Relaxed structures from a DFT study of these cases:
- a 2-atom Cu cluster on bare hexagonal La2O3(0001)
- a single Cu adatom on bare hexagonal La2O3(0001)
- a 3-atom Cu cluster on bare hexagonal La2O3(0001)
- a 4-atom Cu cluster on bare hexagonal La2O3(0001)
- a 5-atom Cu cluster on bare hexagonal La2O3(0001)
- a 6-atom Cu cluster on bare hexagonal La2O3(0001)

They can include metastable forms and reference structures, such as a clean host or a free molecule. Learned potentials proposed many of the starting structures, and made any amorphous part.

A slab (Cu3La36O54, net moment 1 μB), relaxed in PBEsol with the first 45 atoms held:
93
Lattice="11.7859 0 0 -5.893 10.2069 0 0 0 28.8" pbc="T T F"
O 1.963 1.133 2
O 5.892 1.133 2
O 9.821 1.133 2
O -0.001 4.536 2
O 3.928 4.536 2
O 7.856 4.536 2
O -1.965 7.938 2
O 1.963 7.938 2
O 5.892 7.938 2
La -0.001 2.267 2.603
La 3.928 2.267 2.603
La 7.856 2.267 2.603
La -1.965 5.67 2.603
La 1.963 5.67 2.603
La 5.892 5.67 2.603
La -3.93 9.072 2.603
La -0.001 9.072 2.603
La 3.928 9.072 2.603
O 3.928 -0.001 4.106
O 7.856 -0.001 4.106
O 11.785 -0.001 4.106
O 1.963 3.401 4.106
O 5.892 3.401 4.106
O 9.821 3.401 4.106
O -0.001 6.804 4.106
O 3.928 6.804 4.106
O 7.856 6.804 4.106
La 1.963 1.133 5.585
La 5.892 1.133 5.585
La 9.821 1.133 5.585
La -0.001 4.536 5.585
La 3.928 4.536 5.585
La 7.856 4.536 5.585
La -1.965 7.938 5.585
La 1.963 7.938 5.585
La 5.892 7.938 5.585
O -0.001 2.267 6.241
O 3.928 2.267 6.241
O 7.856 2.267 6.241
O -1.965 5.67 6.241
O 1.963 5.67 6.241
O 5.892 5.67 6.241
O -3.93 9.072 6.241
O -0.001 9.072 6.241
O 3.928 9.072 6.241
O -0.001 4.488 7.948
O 5.892 1.118 8.046
O 1.928 1.165 7.959
O 9.856 1.165 7.959
O 3.953 4.542 8.008
O 7.831 4.541 8.01
O 5.892 7.897 8.018
O -1.929 7.954 8.056
O 1.927 7.954 8.056
La -0.001 2.264 8.646
La 3.901 2.254 8.649
La 7.884 2.254 8.649
La -1.942 5.648 8.648
La 1.941 5.648 8.647
La 5.892 5.662 8.639
La -3.936 9.105 8.652
La -0.001 9.094 8.707
La 3.934 9.105 8.652
O 3.647 0.153 10.065
O 8.137 0.153 10.065
O 5.892 10.118 10.078
O 5.89 3.317 10.178
O -2.002 3.497 10.156
O 2 3.498 10.156
O -0.001 6.405 10.161
O -3.803 6.814 10.177
O 3.801 6.813 10.176
O -0.001 9.087 11.292
La 1.998 1.113 11.628
La 9.786 1.113 11.627
La 5.891 1.226 11.588
La -0.001 4.491 11.612
La 3.947 4.507 11.599
La 7.838 4.508 11.599
La -2.045 7.93 11.568
La 2.044 7.93 11.567
La 5.893 7.96 11.601
O -0.001 2.231 12.067
O 5.892 5.681 12.088
O 3.947 2.268 12.243
O 7.837 2.268 12.241
O -3.938 9.058 12.225
O 3.937 9.058 12.224
O -2.115 5.643 12.465
O 2.113 5.643 12.465
Cu -1.134 6.239 13.929
Cu 1.132 6.239 13.929
Cu -0.001 8.243 14.325

A slab (Cu3La36O54, net moment 1 μB), relaxed in rev-vdW-DF2 with the first 45 atoms held:
93
Lattice="11.7859 0 0 -5.893 10.2069 0 0 0 28.8" pbc="T T F"
O 1.963 1.133 2
O 5.892 1.133 2
O 9.821 1.133 2
O -0.001 4.536 2
O 3.928 4.536 2
O 7.856 4.536 2
O -1.965 7.938 2
O 1.963 7.938 2
O 5.892 7.938 2
La -0.001 2.267 2.603
La 3.928 2.267 2.603
La 7.856 2.267 2.603
La -1.965 5.67 2.603
La 1.963 5.67 2.603
La 5.892 5.67 2.603
La -3.93 9.072 2.603
La -0.001 9.072 2.603
La 3.928 9.072 2.603
O 3.928 -0.001 4.106
O 7.856 -0.001 4.106
O 11.785 -0.001 4.106
O 1.963 3.401 4.106
O 5.892 3.401 4.106
O 9.821 3.401 4.106
O -0.001 6.804 4.106
O 3.928 6.804 4.106
O 7.856 6.804 4.106
La 1.963 1.133 5.585
La 5.892 1.133 5.585
La 9.821 1.133 5.585
La -0.001 4.536 5.585
La 3.928 4.536 5.585
La 7.856 4.536 5.585
La -1.965 7.938 5.585
La 1.963 7.938 5.585
La 5.892 7.938 5.585
O -0.001 2.267 6.241
O 3.928 2.267 6.241
O 7.856 2.267 6.241
O -1.965 5.67 6.241
O 1.963 5.67 6.241
O 5.892 5.67 6.241
O -3.93 9.072 6.241
O -0.001 9.072 6.241
O 3.928 9.072 6.241
O 1.929 1.162 7.989
O 9.854 1.162 7.989
O -0.001 4.492 7.982
O 3.949 4.54 8.043
O 7.835 4.54 8.044
O 5.892 7.903 8.049
O 5.892 1.117 8.083
O -1.932 7.952 8.096
O 1.93 7.952 8.096
La -0.001 2.264 8.689
La 3.9 2.253 8.695
La 7.884 2.253 8.695
La -1.944 5.647 8.692
La 1.942 5.647 8.692
La 5.892 5.664 8.685
La -3.937 9.106 8.696
La 3.936 9.106 8.696
La -0.001 9.092 8.764
O 8.136 0.15 10.139
O 3.648 0.15 10.139
O -1.992 3.479 10.233
O 1.991 3.479 10.233
O -0.002 6.425 10.229
O 5.892 10.138 10.166
O 5.891 3.332 10.259
O -3.833 6.808 10.254
O 3.831 6.808 10.254
O -0.001 9.088 11.386
La 1.989 1.115 11.739
La 9.794 1.116 11.738
La 5.891 1.22 11.705
La -0.001 4.495 11.719
La 3.948 4.508 11.717
La 7.835 4.508 11.717
La -2.041 7.93 11.666
La 2.039 7.93 11.666
La 5.892 7.951 11.724
O -0.001 2.239 12.238
O 5.892 5.673 12.269
O 3.945 2.268 12.379
O 7.839 2.268 12.378
O -3.933 9.054 12.361
O 3.931 9.054 12.361
O -2.093 5.649 12.571
O 2.091 5.649 12.57
Cu -1.149 6.227 14.11
Cu 1.147 6.227 14.11
Cu -0.001 8.28 14.478

A slab (Cu3La36O54, net moment 1 μB), relaxed in PBEsol with the first 45 atoms held:
93
Lattice="11.7859 0 0 -5.893 10.2069 0 0 0 28.8" pbc="T T F"
O 1.963 1.133 2
O 5.892 1.133 2
O 9.821 1.133 2
O -0.001 4.536 2
O 3.928 4.536 2
O 7.856 4.536 2
O -1.965 7.938 2
O 1.963 7.938 2
O 5.892 7.938 2
La -0.001 2.267 2.603
La 3.928 2.267 2.603
La 7.856 2.267 2.603
La -1.965 5.67 2.603
La 1.963 5.67 2.603
La 5.892 5.67 2.603
La -3.93 9.072 2.603
La -0.001 9.072 2.603
La 3.928 9.072 2.603
O 3.928 -0.001 4.106
O 7.856 -0.001 4.106
O 11.785 -0.001 4.106
O 1.963 3.401 4.106
O 5.892 3.401 4.106
O 9.821 3.401 4.106
O -0.001 6.804 4.106
O 3.928 6.804 4.106
O 7.856 6.804 4.106
La 1.963 1.133 5.585
La 5.892 1.133 5.585
La 9.821 1.133 5.585
La -0.001 4.536 5.585
La 3.928 4.536 5.585
La 7.856 4.536 5.585
La -1.965 7.938 5.585
La 1.963 7.938 5.585
La 5.892 7.938 5.585
O -0.001 2.267 6.241
O 3.928 2.267 6.241
O 7.856 2.267 6.241
O -1.965 5.67 6.241
O 1.963 5.67 6.241
O 5.892 5.67 6.241
O -3.93 9.072 6.241
O -0.001 9.072 6.241
O 3.928 9.072 6.241
O 1.964 1.121 7.986
O 5.897 1.133 7.995
O 9.814 1.131 7.994
O 0.011 4.543 8.003
O 3.915 4.542 8.004
O 7.857 4.524 8.008
O -1.971 7.945 7.984
O 1.964 7.934 8.01
O 5.897 7.946 7.985
La 0.002 2.268 8.643
La 3.924 2.268 8.643
La 7.857 2.264 8.643
La -3.929 9.064 8.638
La -0.01 9.068 8.641
La 3.937 9.068 8.64
La -1.963 5.678 8.654
La 1.963 5.674 8.664
La 5.89 5.677 8.654
O -0.001 0.034 10.113
O 3.927 0.031 10.112
O 7.855 0.003 10.118
O 1.958 3.304 10.125
O -1.92 3.374 10.124
O 5.85 3.38 10.126
O -0.06 6.841 10.069
O 3.989 6.838 10.071
O 7.856 6.797 10.067
La 1.962 1.083 11.542
La 1.962 7.98 11.546
La 5.92 1.118 11.583
La 9.792 1.118 11.583
La 7.855 4.534 11.585
La -0.014 4.561 11.603
La 3.943 4.565 11.604
La -1.957 7.938 11.573
La 5.882 7.938 11.574
O 1.963 5.715 11.964
O 7.856 2.268 12.145
O -1.975 5.677 12.127
O 5.904 5.679 12.131
O -3.93 9.05 12.117
O 0.003 9.073 12.156
O 3.922 9.073 12.155
O -0.035 2.204 12.3
O 3.96 2.203 12.294
Cu 3.258 2.782 13.945
Cu 0.674 2.773 13.952
Cu 1.968 3.684 15.549

A slab (Cu3La36O54, net moment 1 μB), relaxed in rev-vdW-DF2 with the first 45 atoms held:
93
Lattice="11.7859 0 0 -5.893 10.2069 0 0 0 28.8" pbc="T T F"
O 1.963 1.133 2
O 5.892 1.133 2
O 9.821 1.133 2
O -0.001 4.536 2
O 3.928 4.536 2
O 7.856 4.536 2
O -1.965 7.938 2
O 1.963 7.938 2
O 5.892 7.938 2
La -0.001 2.267 2.603
La 3.928 2.267 2.603
La 7.856 2.267 2.603
La -1.965 5.67 2.603
La 1.963 5.67 2.603
La 5.892 5.67 2.603
La -3.93 9.072 2.603
La -0.001 9.072 2.603
La 3.928 9.072 2.603
O 3.928 -0.001 4.106
O 7.856 -0.001 4.106
O 11.785 -0.001 4.106
O 1.963 3.401 4.106
O 5.892 3.401 4.106
O 9.821 3.401 4.106
O -0.001 6.804 4.106
O 3.928 6.804 4.106
O 7.856 6.804 4.106
La 1.963 1.133 5.585
La 5.892 1.133 5.585
La 9.821 1.133 5.585
La -0.001 4.536 5.585
La 3.928 4.536 5.585
La 7.856 4.536 5.585
La -1.965 7.938 5.585
La 1.963 7.938 5.585
La 5.892 7.938 5.585
O -0.001 2.267 6.241
O 3.928 2.267 6.241
O 7.856 2.267 6.241
O -1.965 5.67 6.241
O 1.963 5.67 6.241
O 5.892 5.67 6.241
O -3.93 9.072 6.241
O -0.001 9.072 6.241
O 3.928 9.072 6.241
O 1.964 1.123 8.022
O 5.897 1.132 8.03
O 9.815 1.131 8.029
O 0.01 4.543 8.039
O 3.916 4.542 8.04
O 7.857 4.526 8.043
O -1.97 7.944 8.018
O 1.964 7.934 8.044
O 5.896 7.945 8.019
La 0.001 2.268 8.691
La 3.925 2.268 8.69
La 7.857 2.265 8.688
La -1.963 5.678 8.701
La 1.963 5.674 8.709
La 5.891 5.678 8.701
La -3.929 9.064 8.682
La -0.01 9.067 8.686
La 3.937 9.067 8.686
O 0.001 0.026 10.193
O 3.925 0.023 10.192
O 7.855 0.002 10.201
O 1.959 3.315 10.207
O -1.928 3.378 10.205
O 5.857 3.384 10.206
O -0.055 6.839 10.156
O 3.985 6.836 10.158
O 7.856 6.8 10.155
La 1.962 1.087 11.656
La 5.919 1.119 11.701
La 9.793 1.119 11.701
La 7.855 4.534 11.711
La -0.014 4.558 11.724
La 3.943 4.562 11.725
La -1.958 7.939 11.698
La 5.883 7.939 11.698
La 1.962 7.978 11.671
O 1.963 5.713 12.124
O 7.856 2.266 12.298
O -1.973 5.678 12.279
O 5.902 5.68 12.283
O -3.93 9.057 12.275
O 0.003 9.074 12.309
O 3.922 9.074 12.308
O -0.029 2.205 12.42
O 3.954 2.204 12.415
Cu 0.647 2.768 14.135
Cu 3.286 2.777 14.129
Cu 1.968 3.718 15.728

A slab (Cu4La36O54), relaxed in r2SCAN+rVV10 with the first 45 atoms held:
94
Lattice="11.7859 0 0 -5.893 10.2069 0 0 0 28.8" pbc="T T F"
O 1.963 1.133 2
O 5.892 1.133 2
O 9.821 1.133 2
O -0.001 4.536 2
O 3.928 4.536 2
O 7.856 4.536 2
O -1.965 7.938 2
O 1.963 7.938 2
O 5.892 7.938 2
La -0.001 2.267 2.603
La 3.928 2.267 2.603
La 7.856 2.267 2.603
La -1.965 5.67 2.603
La 1.963 5.67 2.603
La 5.892 5.67 2.603
La -3.93 9.072 2.603
La -0.001 9.072 2.603
La 3.928 9.072 2.603
O 3.928 -0.001 4.106
O 7.856 -0.001 4.106
O 11.785 -0.001 4.106
O 1.963 3.401 4.106
O 5.892 3.401 4.106
O 9.821 3.401 4.106
O -0.001 6.804 4.106
O 3.928 6.804 4.106
O 7.856 6.804 4.106
La 1.963 1.133 5.585
La 5.892 1.133 5.585
La 9.821 1.133 5.585
La -0.001 4.536 5.585
La 3.928 4.536 5.585
La 7.856 4.536 5.585
La -1.965 7.938 5.585
La 1.963 7.938 5.585
La 5.892 7.938 5.585
O -0.001 2.267 6.241
O 3.928 2.267 6.241
O 7.856 2.267 6.241
O -1.965 5.67 6.241
O 1.963 5.67 6.241
O 5.892 5.67 6.241
O -3.93 9.072 6.241
O -0.001 9.072 6.241
O 3.928 9.072 6.241
O 1.948 1.146 7.997
O 9.848 1.149 7.99
O 0 4.516 7.997
O 3.93 4.536 8.029
O 7.844 4.549 8.024
O 5.893 7.922 8.024
O 5.883 1.115 8.063
O -1.951 7.946 8.052
O 1.944 7.942 8.061
La -0.001 2.267 8.678
La 3.91 2.257 8.676
La 7.881 2.26 8.682
La -1.949 5.656 8.679
La 1.947 5.658 8.677
La 5.889 5.668 8.672
La -3.934 9.091 8.679
La 0.001 9.072 8.731
La 3.933 9.097 8.682
O 8.03 0.103 10.095
O -0.037 6.641 10.148
O 3.764 0.039 10.152
O 1.973 3.41 10.162
O 5.903 3.393 10.203
O 9.794 3.43 10.159
O 3.921 6.809 10.201
O 5.908 10.168 10.16
O 7.846 6.805 10.262
La 9.808 1.126 11.686
La 1.969 1.165 11.679
La 5.893 1.213 11.652
La 0.031 4.525 11.68
La 3.891 4.514 11.67
La 7.859 4.512 11.681
La 2.032 7.894 11.652
La -1.942 7.955 11.657
La 5.876 7.952 11.681
O 0.056 9.102 11.783
O -0.006 2.264 12.232
O 3.931 2.275 12.286
O 7.853 2.271 12.293
O 1.975 5.666 12.294
O 3.931 9.064 12.288
O -1.912 5.572 12.405
O 5.788 5.609 12.412
O -3.988 9.166 12.413
Cu 6.816 6.199 13.986
Cu -2.606 6.252 14.075
Cu -3.745 8.221 14.08
Cu -1.455 8.232 14.704

A slab (Cu4La36O54), relaxed in r2SCAN+rVV10 with the first 45 atoms held:
94
Lattice="11.7859 0 0 -5.893 10.2069 0 0 0 28.8" pbc="T T F"
O 1.963 1.133 2
O 5.892 1.133 2
O 9.821 1.133 2
O -0.001 4.536 2
O 3.928 4.536 2
O 7.856 4.536 2
O -1.965 7.938 2
O 1.963 7.938 2
O 5.892 7.938 2
La -0.001 2.267 2.603
La 3.928 2.267 2.603
La 7.856 2.267 2.603
La -1.965 5.67 2.603
La 1.963 5.67 2.603
La 5.892 5.67 2.603
La -3.93 9.072 2.603
La -0.001 9.072 2.603
La 3.928 9.072 2.603
O 3.928 -0.001 4.106
O 7.856 -0.001 4.106
O 11.785 -0.001 4.106
O 1.963 3.401 4.106
O 5.892 3.401 4.106
O 9.821 3.401 4.106
O -0.001 6.804 4.106
O 3.928 6.804 4.106
O 7.856 6.804 4.106
La 1.963 1.133 5.585
La 5.892 1.133 5.585
La 9.821 1.133 5.585
La -0.001 4.536 5.585
La 3.928 4.536 5.585
La 7.856 4.536 5.585
La -1.965 7.938 5.585
La 1.963 7.938 5.585
La 5.892 7.938 5.585
O -0.001 2.267 6.241
O 3.928 2.267 6.241
O 7.856 2.267 6.241
O -1.965 5.67 6.241
O 1.963 5.67 6.241
O 5.892 5.67 6.241
O -3.93 9.072 6.241
O -0.001 9.072 6.241
O 3.928 9.072 6.241
O 1.982 1.089 7.964
O 5.904 1.16 8.046
O 7.851 4.523 7.999
O -2.013 7.953 7.972
O 5.933 7.957 7.986
O 9.794 1.149 8.057
O 3.919 4.531 8.092
O 0.009 4.551 8.111
O 1.968 7.916 8.107
La 0.039 2.224 8.678
La 3.898 2.233 8.68
La 7.852 2.291 8.686
La -1.997 5.701 8.686
La 1.974 5.66 8.727
La 5.91 5.694 8.685
La -3.929 9.082 8.686
La -0.04 9.067 8.7
La 3.974 9.066 8.698
O 0.026 0.033 10.109
O 1.961 3.061 10.1
O 4.227 6.944 10.154
O -0.393 6.998 10.21
O -1.892 10.159 10.195
O -1.978 3.497 10.261
O 5.926 3.531 10.28
O 7.854 6.666 10.3
O 1.893 10.191 10.25
O 1.918 5.647 11.23
La -0.078 4.464 11.555
La 3.944 4.47 11.575
La 1.955 1.142 11.703
La 5.912 1.167 11.7
La 9.798 1.183 11.686
La 5.876 7.941 11.73
La 2.067 7.96 11.667
La 7.79 4.581 11.84
La -1.953 7.949 11.754
O -3.924 9.065 12.235
O 3.953 9.158 12.24
O -0.02 2.282 12.288
O 3.937 2.271 12.267
O 7.852 2.309 12.308
O -1.973 5.574 12.647
O 5.781 5.703 12.63
O 0.045 9.221 12.577
Cu 4.115 6.152 13.808
Cu -0.665 6.039 13.979
Cu 0.29 8.069 14.037
Cu 1.819 6.316 14.3

A slab (Cu4La36O54), relaxed in r2SCAN+rVV10 with the first 45 atoms held:
94
Lattice="11.7859 0 0 -5.893 10.2069 0 0 0 28.8" pbc="T T F"
O 1.963 1.133 2
O 5.892 1.133 2
O 9.821 1.133 2
O -0.001 4.536 2
O 3.928 4.536 2
O 7.856 4.536 2
O -1.965 7.938 2
O 1.963 7.938 2
O 5.892 7.938 2
La -0.001 2.267 2.603
La 3.928 2.267 2.603
La 7.856 2.267 2.603
La -1.965 5.67 2.603
La 1.963 5.67 2.603
La 5.892 5.67 2.603
La -3.93 9.072 2.603
La -0.001 9.072 2.603
La 3.928 9.072 2.603
O 3.928 -0.001 4.106
O 7.856 -0.001 4.106
O 11.785 -0.001 4.106
O 1.963 3.401 4.106
O 5.892 3.401 4.106
O 9.821 3.401 4.106
O -0.001 6.804 4.106
O 3.928 6.804 4.106
O 7.856 6.804 4.106
La 1.963 1.133 5.585
La 5.892 1.133 5.585
La 9.821 1.133 5.585
La -0.001 4.536 5.585
La 3.928 4.536 5.585
La 7.856 4.536 5.585
La -1.965 7.938 5.585
La 1.963 7.938 5.585
La 5.892 7.938 5.585
O -0.001 2.267 6.241
O 3.928 2.267 6.241
O 7.856 2.267 6.241
O -1.965 5.67 6.241
O 1.963 5.67 6.241
O 5.892 5.67 6.241
O -3.93 9.072 6.241
O -0.001 9.072 6.241
O 3.928 9.072 6.241
O 1.945 1.141 8.028
O 5.891 1.094 7.978
O 9.838 1.14 8.027
O -0.002 4.53 8.035
O -1.941 7.949 7.991
O 1.939 7.949 7.992
O 3.942 4.554 8.082
O 7.841 4.555 8.083
O 5.891 7.918 8.071
La 3.955 2.245 8.683
La 7.831 2.244 8.682
La 0 2.268 8.672
La -1.96 5.699 8.679
La 1.96 5.698 8.679
La -3.903 9.063 8.679
La 0 9.074 8.681
La 3.903 9.063 8.679
La 5.893 5.666 8.755
O 5.893 3.137 10.094
O -3.764 6.956 10.145
O 3.763 6.954 10.147
O 3.892 0.019 10.167
O 7.891 0.02 10.165
O 1.974 3.397 10.231
O 9.81 3.394 10.227
O 0 6.784 10.163
O -0.001 0.005 10.275
La 7.943 4.486 11.649
O 5.894 5.609 11.621
La 5.891 7.925 11.635
La 1.992 1.143 11.684
La 5.891 1.147 11.693
La 9.79 1.144 11.682
La 3.841 4.489 11.656
La 0.001 4.57 11.68
La -1.941 7.913 11.686
La 1.937 7.914 11.686
O 0 9.077 12.234
O 3.919 2.276 12.314
O 7.867 2.275 12.315
O -1.958 5.653 12.302
O 1.958 5.657 12.306
O -0.001 2.384 12.442
O -3.813 9.078 12.412
O 3.812 9.081 12.409
Cu 0 1.183 13.981
Cu -4.759 9.315 14.075
Cu 4.754 9.316 14.074
Cu 5.884 7.293 14.636

A slab (Cu4La36O54), relaxed in r2SCAN+rVV10 with the first 45 atoms held:
94
Lattice="11.7859 0 0 -5.893 10.2069 0 0 0 28.8" pbc="T T F"
O 1.963 1.133 2
O 5.892 1.133 2
O 9.821 1.133 2
O -0.001 4.536 2
O 3.928 4.536 2
O 7.856 4.536 2
O -1.965 7.938 2
O 1.963 7.938 2
O 5.892 7.938 2
La -0.001 2.267 2.603
La 3.928 2.267 2.603
La 7.856 2.267 2.603
La -1.965 5.67 2.603
La 1.963 5.67 2.603
La 5.892 5.67 2.603
La -3.93 9.072 2.603
La -0.001 9.072 2.603
La 3.928 9.072 2.603
O 3.928 -0.001 4.106
O 7.856 -0.001 4.106
O 11.785 -0.001 4.106
O 1.963 3.401 4.106
O 5.892 3.401 4.106
O 9.821 3.401 4.106
O -0.001 6.804 4.106
O 3.928 6.804 4.106
O 7.856 6.804 4.106
La 1.963 1.133 5.585
La 5.892 1.133 5.585
La 9.821 1.133 5.585
La -0.001 4.536 5.585
La 3.928 4.536 5.585
La 7.856 4.536 5.585
La -1.965 7.938 5.585
La 1.963 7.938 5.585
La 5.892 7.938 5.585
O -0.001 2.267 6.241
O 3.928 2.267 6.241
O 7.856 2.267 6.241
O -1.965 5.67 6.241
O 1.963 5.67 6.241
O 5.892 5.67 6.241
O -3.93 9.072 6.241
O -0.001 9.072 6.241
O 3.928 9.072 6.241
O 1.967 1.108 7.966
O 9.817 1.139 8.042
O 7.86 4.53 8.042
O 5.91 7.948 8.005
O -1.985 7.954 7.966
O 5.9 1.138 8.055
O 0.017 4.546 8.088
O 3.899 4.551 8.068
O 1.963 7.906 8.067
La -3.908 9.084 8.648
La 0.041 2.25 8.678
La 3.901 2.26 8.703
La 7.852 2.264 8.683
La -1.958 5.714 8.678
La 5.885 5.667 8.665
La -0.019 9.051 8.704
La 3.922 9.066 8.665
La 1.962 5.668 8.78
O 1.959 3.113 10.111
O -0.253 6.945 10.111
O -1.938 3.416 10.224
O 5.877 3.448 10.207
O -3.937 6.853 10.218
O 4.142 6.926 10.168
O -5.853 10.174 10.218
O -2.004 10.184 10.203
O 1.995 10.169 10.204
O 1.918 5.643 11.479
La 5.928 7.958 11.481
La -0.088 4.484 11.617
La 5.894 1.136 11.701
La 1.973 1.161 11.738
La 9.829 1.182 11.685
La 3.969 4.521 11.74
La 7.901 4.518 11.685
La -1.936 7.932 11.738
La 1.972 7.98 11.74
O -0.005 2.288 12.325
O 3.952 2.279 12.322
O 7.858 2.267 12.275
O -1.947 5.654 12.322
O 0.022 9.086 12.319
O 5.974 5.572 12.402
O 3.885 9.19 12.399
O -3.869 9.105 12.527
Cu 5.594 6.459 14.061
Cu 4.462 8.42 14.06
Cu 6.86 8.498 14.069
Cu 3.221 6.395 14.358

A slab (Cu4La36O54), relaxed in r2SCAN+rVV10 with the first 45 atoms held:
94
Lattice="11.7859 0 0 -5.893 10.2069 0 0 0 28.8" pbc="T T F"
O 1.963 1.133 2
O 5.892 1.133 2
O 9.821 1.133 2
O -0.001 4.536 2
O 3.928 4.536 2
O 7.856 4.536 2
O -1.965 7.938 2
O 1.963 7.938 2
O 5.892 7.938 2
La -0.001 2.267 2.603
La 3.928 2.267 2.603
La 7.856 2.267 2.603
La -1.965 5.67 2.603
La 1.963 5.67 2.603
La 5.892 5.67 2.603
La -3.93 9.072 2.603
La -0.001 9.072 2.603
La 3.928 9.072 2.603
O 3.928 -0.001 4.106
O 7.856 -0.001 4.106
O 11.785 -0.001 4.106
O 1.963 3.401 4.106
O 5.892 3.401 4.106
O 9.821 3.401 4.106
O -0.001 6.804 4.106
O 3.928 6.804 4.106
O 7.856 6.804 4.106
La 1.963 1.133 5.585
La 5.892 1.133 5.585
La 9.821 1.133 5.585
La -0.001 4.536 5.585
La 3.928 4.536 5.585
La 7.856 4.536 5.585
La -1.965 7.938 5.585
La 1.963 7.938 5.585
La 5.892 7.938 5.585
O -0.001 2.267 6.241
O 3.928 2.267 6.241
O 7.856 2.267 6.241
O -1.965 5.67 6.241
O 1.963 5.67 6.241
O 5.892 5.67 6.241
O -3.93 9.072 6.241
O -0.001 9.072 6.241
O 3.928 9.072 6.241
O 1.957 1.122 8.026
O 5.909 1.148 8.041
O 9.811 1.136 8.039
O 0.012 4.545 8.016
O 3.91 4.545 8.002
O -1.982 7.94 8.044
O 1.976 7.925 7.993
O 5.894 7.944 8.017
O 7.859 4.515 8.054
La -0.004 2.28 8.675
La 3.928 2.277 8.671
La 7.867 2.26 8.713
La -1.953 5.662 8.699
La 1.962 5.683 8.676
La 5.883 5.667 8.683
La -3.939 9.068 8.675
La 0.02 9.062 8.682
La 3.917 9.063 8.676
O -1.859 3.429 10.123
O 0.03 6.859 10.12
O 1.956 10.088 10.118
O 3.95 0.049 10.204
O 11.772 0.001 10.185
O 1.991 3.373 10.195
O 5.722 3.447 10.195
O 3.972 6.789 10.171
O 7.781 6.783 10.19
La 9.865 1.11 11.645
La 3.887 4.549 11.648
La 1.927 1.115 11.669
La 5.873 1.122 11.664
La 0.014 4.512 11.671
La 7.912 4.558 11.695
La -1.955 7.974 11.67
La 1.955 7.96 11.675
La 5.889 7.965 11.671
O 7.878 2.241 11.939
O -1.919 5.703 12.157
O 1.951 5.683 12.221
O -0.002 2.256 12.291
O -3.931 9.071 12.255
O -0.001 9.09 12.291
O 3.931 9.078 12.279
O 5.839 5.731 12.417
O 3.838 2.213 12.466
Cu 6.053 4.758 14.004
Cu 4.692 2.743 14.085
Cu 8.271 4.607 14.867
Cu 6.516 3.124 15.442

A slab (Cu4La36O54), relaxed in r2SCAN+rVV10 with the first 45 atoms held:
94
Lattice="11.7859 0 0 -5.893 10.2069 0 0 0 28.8" pbc="T T F"
O 1.963 1.133 2
O 5.892 1.133 2
O 9.821 1.133 2
O -0.001 4.536 2
O 3.928 4.536 2
O 7.856 4.536 2
O -1.965 7.938 2
O 1.963 7.938 2
O 5.892 7.938 2
La -0.001 2.267 2.603
La 3.928 2.267 2.603
La 7.856 2.267 2.603
La -1.965 5.67 2.603
La 1.963 5.67 2.603
La 5.892 5.67 2.603
La -3.93 9.072 2.603
La -0.001 9.072 2.603
La 3.928 9.072 2.603
O 3.928 -0.001 4.106
O 7.856 -0.001 4.106
O 11.785 -0.001 4.106
O 1.963 3.401 4.106
O 5.892 3.401 4.106
O 9.821 3.401 4.106
O -0.001 6.804 4.106
O 3.928 6.804 4.106
O 7.856 6.804 4.106
La 1.963 1.133 5.585
La 5.892 1.133 5.585
La 9.821 1.133 5.585
La -0.001 4.536 5.585
La 3.928 4.536 5.585
La 7.856 4.536 5.585
La -1.965 7.938 5.585
La 1.963 7.938 5.585
La 5.892 7.938 5.585
O -0.001 2.267 6.241
O 3.928 2.267 6.241
O 7.856 2.267 6.241
O -1.965 5.67 6.241
O 1.963 5.67 6.241
O 5.892 5.67 6.241
O -3.93 9.072 6.241
O -0.001 9.072 6.241
O 3.928 9.072 6.241
O 1.958 1.136 8.027
O 5.899 1.13 8.029
O 9.826 1.15 8.025
O 0.005 4.533 8.005
O 3.922 4.539 8.027
O 7.848 4.529 8.032
O -1.964 7.949 8.031
O 1.952 7.923 8.025
O 5.902 7.933 8.02
La 0 2.276 8.678
La 3.933 2.264 8.677
La 7.859 2.256 8.69
La -1.961 5.668 8.674
La 1.956 5.665 8.678
La 5.888 5.671 8.685
La -3.933 9.075 8.685
La 0.009 9.074 8.69
La 3.926 9.072 8.684
O 2.024 10.168 10.106
O 3.919 0.023 10.163
O 1.958 3.403 10.166
O 5.865 3.398 10.163
O -1.931 3.481 10.175
O -0.056 6.738 10.174
O 3.938 6.827 10.167
O 7.857 6.802 10.214
O 5.877 10.191 10.167
La 7.856 4.476 11.646
La -1.913 7.968 11.646
La 5.866 1.148 11.676
La 9.847 1.104 11.666
La 1.96 1.192 11.658
La -0.005 4.537 11.682
La 3.876 4.509 11.657
La 2.002 7.934 11.666
La 5.887 7.94 11.704
O 7.871 2.223 12.15
O 0.044 9.082 12.154
O -0.007 2.277 12.256
O 3.916 2.274 12.275
O 5.801 5.641 12.297
O 1.953 5.671 12.25
O 3.944 9.063 12.298
O -3.95 9.165 12.296
O -1.941 5.657 12.433
Cu -2.909 6.212 13.954
Cu 6.559 5.626 14.107
Cu -3.563 8.515 14.105
Cu 7.643 6.926 15.679
